Relaxed structures from a DFT study of the reaction Zr* + SnCl4(g) → [1 Sn in Zr's place]* + ZrCl4(g) at a top Zr atom (originally bonded to 6 O) on bare monoclinic ZrO2(-111)

They can include metastable forms and reference structures, such as a clean host or a free molecule. Learned potentials proposed many of the starting structures, and made any amorphous part.

A slab (O72SnZr35), relaxed in r2SCAN+rVV10 with the first 36 atoms held:
108
Lattice="11.9703 0 0 -4.9808 11.1149 0 0 0 27.5" pbc="T T F"
O 8.003 3.232 6
O 2.352 6.937 6
O -3.298 10.642 6
O 10.682 0.442 6.446
O 5.031 4.147 6.446
O -0.619 7.852 6.446
O 4.436 0.532 6.537
O -1.214 4.237 6.537
O 5.106 7.942 6.537
O 8.232 0.659 6.926
Zr 9.528 2.347 6.899
O 2.582 4.364 6.926
Zr 3.877 6.052 6.899
O -3.069 8.069 6.926
Zr -1.773 9.757 6.899
O 1.8 2.027 7.142
O 8.12 5.732 7.142
O 2.47 9.437 7.142
Zr 3.832 2.599 7.155
Zr -1.819 6.304 7.155
Zr 4.501 10.009 7.155
Zr 6.307 0.128 7.431
Zr 0.589 0.353 7.428
Zr 0.657 3.833 7.431
Zr 6.909 4.058 7.428
Zr 6.976 7.538 7.431
Zr 1.258 7.763 7.428
O 5.876 2.143 7.948
O 0.226 5.848 7.948
O 6.546 9.553 7.948
O -0.562 2.257 8.149
O 5.758 5.962 8.149
O 0.108 9.667 8.149
O 8.593 3.098 8.498
O 2.943 6.803 8.498
O -2.708 10.508 8.498
O 3.776 2.951 9.138
O -1.879 6.658 9.14
O 4.443 10.356 9.143
O 6.696 0.217 9.516
O 1.042 3.918 9.511
O 7.362 7.625 9.51
O 0.243 0.294 9.744
O 6.561 4.006 9.735
O 0.913 7.713 9.737
Zr 5.539 2.067 10.05
Zr -0.109 5.771 10.05
Zr 6.216 9.475 10.049
O 4.253 0.469 10.207
O -1.4 4.181 10.214
O 4.921 7.882 10.214
Zr -0.277 2.285 10.301
Zr 6.039 5.993 10.289
Zr 0.391 9.699 10.291
Zr 8.62 3.607 10.508
Zr 2.967 7.31 10.518
Zr -2.684 11.016 10.525
O 9.723 1.719 10.58
O 4.088 5.422 10.602
O -1.562 9.129 10.599
Zr 8.452 0.125 10.763
Zr 2.794 3.823 10.756
Zr -2.851 7.532 10.764
O 1.787 1.886 11.075
O 8.092 5.596 11.074
O 2.45 9.299 11.081
O 7.297 1.988 11.306
O 1.649 5.683 11.292
O -4.002 9.374 11.309
O 4.562 2.936 11.669
O -1.083 6.668 11.663
O 5.245 10.364 11.673
O -0.261 2.733 12.288
O 6.057 6.495 12.313
O 0.413 10.197 12.318
O 8.926 3.658 12.658
O 3.24 7.337 12.666
O -2.397 11.035 12.659
O 8.12 0.055 12.876
O 2.464 3.752 12.855
O -3.179 7.439 12.885
Zr 1.412 1.854 13.408
Zr 7.667 2.064 13.375
Zr 7.738 5.544 13.375
Zr 2.026 5.756 13.373
Zr 2.1 9.245 13.386
Zr -3.607 9.472 13.389
O 6.538 3.868 13.624
Zr -1.135 6.984 13.65
O 0.235 0.146 13.726
Zr 4.495 3.294 13.652
O 0.887 7.556 13.7
Zr 5.197 10.701 13.652
O 0.071 5.225 13.789
O 5.755 1.533 13.899
Sn -1.246 3.556 13.865
Zr 5.124 7.25 13.909
O 6.422 8.93 13.858
Zr -0.525 10.952 13.915
O 9.561 1.71 14.25
O 3.9 5.353 14.274
O -1.744 9.07 14.284
O 3.304 1.749 14.369
O -2.331 5.387 14.376
O 3.982 9.16 14.359
O 0.328 2.713 14.804
O 6.652 6.363 14.808
O 1.007 10.07 14.809
